Relaxed structures: Ibam SiS2(100) on R-3m Bi2Te2S(0001)

2 cells of SiS2(100) on 7 of Bi2Te2S(0001), with [011] along [41-50]; the film is strained by +2.8% and +2.0% in the plane and −2.2% along its normal. The learned potential PET-MAD placed the film on the substrate, for up to three pairs of terminations. DFT then relaxed up to 6 Å on each side of the interface, with the rest of the substrate held and the rest of the film rigid, and the same atoms of each slab alone.

The interface (42 Bi, 77 S, 28 Si and 42 Te atoms), relaxed in r2SCAN+rVV10:
189
Lattice="-2.1296 11.0657 0 -8.5184 -7.3771 0 0 0 64" pbc="T T F"
Te -6.383 -3.685 7.353
Te -8.512 0.003 7.353
Te -4.253 0.003 7.353
Te -10.642 3.692 7.353
Te -6.383 3.692 7.353
Te -2.124 3.692 7.353
Te -4.253 7.38 7.353
Bi -8.513 -2.454 9.125
Bi -4.254 -2.454 9.125
Bi -6.384 1.235 9.125
Bi -2.124 1.235 9.125
Bi -8.513 4.924 9.125
Bi -4.254 4.924 9.125
Bi -2.124 8.612 9.125
S -8.514 -4.915 10.867
S -6.384 -1.227 10.867
S -2.125 -1.227 10.867
S -8.514 2.462 10.867
S -4.254 2.462 10.867
S -6.384 6.15 10.867
S -2.125 6.15 10.867
Bi -6.389 -3.689 12.592
Bi -8.518 0 12.592
Bi -4.259 0 12.592
Bi 0 0 12.592
Bi -6.389 3.689 12.592
Bi -2.13 3.689 12.592
Bi -4.259 7.377 12.592
Te -8.518 -2.459 14.369
Te -4.259 -2.459 14.369
Te -6.389 1.23 14.369
Te -2.13 1.23 14.369
Te -8.518 4.918 14.369
Te -4.259 4.918 14.369
Te -2.13 8.607 14.369
Te -8.518 -4.918 17.548
Te -6.389 -1.229 17.548
Te -2.13 -1.23 17.548
Te -8.518 2.459 17.548
Te -4.259 2.459 17.548
Te -6.389 6.148 17.548
Te -2.13 6.148 17.548
Bi -6.389 -3.689 19.325
Bi -8.518 0 19.325
Bi -4.259 0 19.325
Bi 0 0 19.325
Bi -6.389 3.689 19.325
Bi -2.13 3.689 19.325
Bi -4.259 7.377 19.325
S -8.518 -2.459 21.055
S -4.259 -2.459 21.055
S -6.389 1.23 21.055
S -2.13 1.23 21.055
S -8.518 4.918 21.055
S -4.259 4.918 21.055
S -2.13 8.607 21.055
Bi -8.518 -4.918 22.785
Bi -6.389 -1.229 22.785
Bi -2.13 -1.23 22.785
Bi -8.518 2.459 22.785
Bi -4.259 2.459 22.785
Bi -6.389 6.148 22.785
Bi -2.13 6.148 22.785
Te -6.389 -3.689 24.562
Te -8.518 0 24.562
Te -4.259 0 24.562
Te 0 0 24.562
Te -6.389 3.689 24.562
Te -2.13 3.689 24.562
Te -4.259 7.377 24.562
Te -8.518 -2.459 27.742
Te -4.259 -2.459 27.742
Te -6.389 1.23 27.742
Te -2.13 1.23 27.742
Te -8.518 4.918 27.742
Te -4.259 4.918 27.742
Te -2.13 8.607 27.742
Bi -8.518 -4.918 29.519
Bi -6.389 -1.229 29.519
Bi -2.13 -1.23 29.519
Bi -8.518 2.459 29.519
Bi -4.259 2.459 29.519
Bi -6.389 6.148 29.519
Bi -2.13 6.148 29.519
S -4.244 0.004 31.246
S -6.382 3.686 31.246
S -4.267 7.386 31.238
S -6.398 -3.7 31.254
S -8.527 -0.005 31.258
S -10.646 3.687 31.256
S -2.13 3.686 31.25
Bi -8.519 -2.46 32.995
Bi -4.264 -2.46 32.979
Bi -6.388 1.225 32.972
Bi -2.127 1.236 32.99
Bi -8.509 4.918 32.982
Bi -4.255 4.929 32.975
Bi -2.136 8.602 32.993
Te -8.511 2.432 34.735
Te -4.265 2.482 34.733
Te -8.492 -4.929 34.758
Te -6.389 -1.235 34.752
Te -2.155 -1.228 34.756
Te -2.131 6.143 34.77
Te -6.38 6.155 34.752
S -2.171 10.149 37.841
S -5.455 0.855 37.941
S -2.052 2.091 37.852
S -7.279 3.999 37.942
Si -1.046 0.583 38.988
Si -3.723 1.468 39.033
Si -9.017 3.386 39.026
Si -6.37 2.424 39.069
S -7.872 -6.128 40.127
S -2.737 -0.088 40.127
S -8.104 1.819 40.171
S -4.643 3.028 40.182
S -6.325 -1.568 40.591
S -1.197 4.625 40.582
S -6.521 6.476 40.587
S -3.128 7.656 40.583
Si -2.165 6.138 41.746
Si -4.825 7.069 41.75
Si -5.36 -3.082 41.756
Si -8.023 -2.162 41.752
S -7.062 -3.688 42.908
S -3.66 -2.475 42.91
S -8.987 -0.637 42.906
S -3.867 5.538 42.901
S -5.531 0.938 43.322
S -2.123 2.165 43.324
S -7.447 4.009 43.324
S -2.336 10.159 43.322
Si -1.166 0.627 44.465
Si -3.827 1.55 44.465
Si -6.49 2.471 44.465
Si -9.151 3.395 44.465
S -7.982 -6.139 45.611
S -2.87 0.015 45.607
S -8.194 1.859 45.607
S -4.787 3.082 45.611
S -1.272 4.626 46.05
S -6.596 6.471 46.05
S -6.382 -1.524 46.052
S -3.188 7.698 46.052
Si -5.425 -3.061 47.193
Si -8.087 -2.138 47.193
Si -2.23 6.16 47.193
Si -4.892 7.083 47.193
S -7.129 -3.674 48.335
S -3.723 -2.45 48.339
S -9.047 -0.606 48.339
S -3.934 5.547 48.335
S -5.531 0.938 48.778
S -2.123 2.165 48.78
S -7.447 4.009 48.78
S -2.336 10.159 48.778
Si -1.166 0.627 49.921
Si -3.827 1.55 49.921
Si -6.49 2.471 49.921
Si -9.151 3.395 49.921
S -7.982 -6.139 51.067
S -2.87 0.015 51.063
S -8.194 1.859 51.063
S -4.787 3.082 51.067
S -6.353 -1.541 51.509
S -1.237 4.617 51.519
S -6.561 6.462 51.519
S -3.158 7.68 51.509
Si -5.39 -3.068 52.662
Si -8.053 -2.148 52.662
Si -2.196 6.153 52.662
Si -4.858 7.073 52.662
S -7.087 -3.664 53.823
S -3.691 -2.468 53.818
S -9.015 -0.624 53.818
S -3.893 5.557 53.823
S -5.496 0.894 54.337
S -2.081 2.145 54.324
S -7.405 3.989 54.324
S -2.301 10.115 54.337
Si -1.125 0.604 55.462
Si -3.786 1.526 55.462
Si -6.448 2.449 55.462
Si -9.11 3.371 55.462
S -7.94 -6.161 56.606
S -2.823 0.004 56.62
S -8.147 1.849 56.62
S -4.746 3.06 56.606

The strained slab of Ibam SiS2(100) alone (56 S and 28 Si atoms), relaxed in r2SCAN+rVV10:
84
Lattice="-2.1296 11.0657 0 -8.5184 -7.3771 0 0 0 32" pbc="T T F"
S -5.374 0.897 6.582
S -1.975 2.098 6.593
S -7.3 3.942 6.592
S -2.18 10.119 6.582
Si -1.015 0.57 7.738
Si -3.677 1.493 7.737
Si -6.339 2.414 7.738
Si -9.001 3.337 7.737
S -7.828 -6.188 8.881
S -2.724 -0.058 8.871
S -8.048 1.786 8.87
S -4.634 3.034 8.88
S -6.281 -1.574 9.381
S -1.158 4.611 9.379
S -6.482 6.455 9.379
S -3.087 7.647 9.382
Si -5.319 -3.096 10.541
Si -7.98 -2.17 10.54
Si -2.126 6.126 10.541
Si -4.786 7.052 10.54
S -7.022 -3.702 11.69
S -3.62 -2.487 11.693
S -8.945 -0.643 11.693
S -3.828 5.519 11.69
S -5.559 0.949 12.13
S -2.151 2.176 12.132
S -7.475 4.02 12.132
S -2.365 10.171 12.13
Si -1.194 0.639 13.273
Si -3.856 1.562 13.273
Si -6.518 2.483 13.273
Si -9.18 3.406 13.273
S -8.01 -6.128 14.419
S -2.898 0.026 14.415
S -8.222 1.87 14.415
S -4.816 3.094 14.419
S -6.41 -1.512 14.86
S -1.3 4.638 14.858
S -6.624 6.482 14.858
S -3.216 7.709 14.86
Si -5.453 -3.05 16.001
Si -8.115 -2.127 16.001
Si -2.259 6.171 16.001
Si -4.92 7.094 16.001
S -7.157 -3.663 17.143
S -3.751 -2.439 17.147
S -9.075 -0.595 17.147
S -3.963 5.559 17.143
S -5.559 0.949 17.586
S -2.151 2.176 17.588
S -7.475 4.02 17.588
S -2.365 10.171 17.586
Si -1.194 0.639 18.729
Si -3.856 1.562 18.729
Si -6.518 2.483 18.729
Si -9.18 3.406 18.729
S -8.01 -6.128 19.875
S -2.898 0.026 19.871
S -8.222 1.87 19.871
S -4.816 3.094 19.875
S -6.381 -1.53 20.317
S -1.265 4.628 20.327
S -6.589 6.473 20.327
S -3.186 7.692 20.317
Si -5.418 -3.057 21.47
Si -8.081 -2.137 21.47
Si -2.224 6.165 21.47
Si -4.886 7.085 21.47
S -7.115 -3.653 22.631
S -3.719 -2.457 22.625
S -9.043 -0.612 22.625
S -3.921 5.568 22.631
S -5.524 0.905 23.145
S -2.109 2.156 23.132
S -7.433 4.001 23.132
S -2.329 10.127 23.145
Si -1.153 0.615 24.27
Si -3.814 1.538 24.27
Si -6.477 2.46 24.27
Si -9.138 3.382 24.27
S -7.968 -6.15 25.414
S -2.852 0.016 25.428
S -8.175 1.86 25.428
S -4.774 3.071 25.414
